Relaxed crystal structures

DyZn5 (P6/mmm), relaxed in r2SCAN+rVV10:
{"group": "P6/mmm", "cell": {"a": 5.231, "c": 4.107}, "sites": [["Dy", "1a", 0, 0, 0], ["Zn", "2c", "1/3", "2/3", 0], ["Zn", "3g", 0.5, 0, 0.5]]}

NdRh3B2 (P6/mmm), relaxed in r2SCAN+rVV10:
{"group": "P6/mmm", "cell": {"a": 5.446, "c": 3.112}, "sites": [["Nd", "1a", 0, 0, 0], ["Rh", "3g", 0.5, 0, 0.5], ["B", "2c", "1/3", "2/3", 0]]}

PrPt5 (P6/mmm), relaxed in r2SCAN+rVV10:
{"group": "P6/mmm", "cell": {"a": 5.373, "c": 4.394}, "sites": [["Pr", "1a", 0, 0, 0], ["Pt", "2c", "1/3", "2/3", 0], ["Pt", "3g", 0.5, 0, 0.5]]}

BaAg5 (P6/mmm), relaxed in PBEsol:
{"group": "P6/mmm", "cell": {"a": 5.742, "c": 4.553}, "sites": [["Ba", "1a", 0, 0, 0], ["Ag", "2c", "1/3", "2/3", 0], ["Ag", "3g", 0.5, 0, 0.5]]}

LaZn5 (P6/mmm), relaxed in r2SCAN+rVV10:
{"group": "P6/mmm", "cell": {"a": 5.393, "c": 4.188}, "sites": [["La", "1a", 0, 0, 0], ["Zn", "2c", "1/3", "2/3", 0], ["Zn", "3g", 0.5, 0, 0.5]]}

CeZn5 (P6/mmm), relaxed in r2SCAN+rVV10:
{"group": "P6/mmm", "cell": {"a": 5.325, "c": 4.172}, "sites": [["Ce", "1a", 0, 0, 0], ["Zn", "2c", "1/3", "2/3", 0], ["Zn", "3g", 0.5, 0, 0.5]]}

CaZn5 (P6/mmm), relaxed in r2SCAN+rVV10:
{"group": "P6/mmm", "cell": {"a": 5.293, "c": 4.153}, "sites": [["Ca", "1a", 0, 0, 0], ["Zn", "2c", "1/3", "2/3", 0], ["Zn", "3g", 0.5, 0, 0.5]]}

HfCo3B2 (P6/mmm), relaxed in r2SCAN+rVV10:
{"group": "P6/mmm", "cell": {"a": 4.78, "c": 3.02}, "sites": [["Hf", "1a", 0, 0, 0], ["Co", "3g", 0.5, 0, 0.5], ["B", "2c", "1/3", "2/3", 0]]}

YRu3B2 (P6/mmm), relaxed in r2SCAN+rVV10:
{"group": "P6/mmm", "cell": {"a": 5.463, "c": 3.013}, "sites": [["Y", "1a", 0, 0, 0], ["Ru", "3g", 0.5, 0, 0.5], ["B", "2c", "1/3", "2/3", 0]]}

PrIr3B2 (P6/mmm), relaxed in r2SCAN+rVV10:
{"group": "P6/mmm", "cell": {"a": 5.647, "c": 2.96}, "sites": [["Pr", "1a", 0, 0, 0], ["Ir", "3g", 0.5, 0, 0.5], ["B", "2c", "1/3", "2/3", 0]]}

PrIr3B2 (P6/mmm), relaxed in PBEsol:
{"group": "P6/mmm", "cell": {"a": 5.516, "c": 3.091}, "sites": [["Pr", "1a", 0, 0, 0], ["Ir", "3g", 0.5, 0, 0.5], ["B", "2c", "1/3", "2/3", 0]]}

YRh3B2 (P6/mmm), relaxed in r2SCAN+rVV10:
{"group": "P6/mmm", "cell": {"a": 5.38, "c": 3.107}, "sites": [["Y", "1a", 0, 0, 0], ["Rh", "3g", 0.5, 0, 0.5], ["B", "2c", "1/3", "2/3", 0]]}
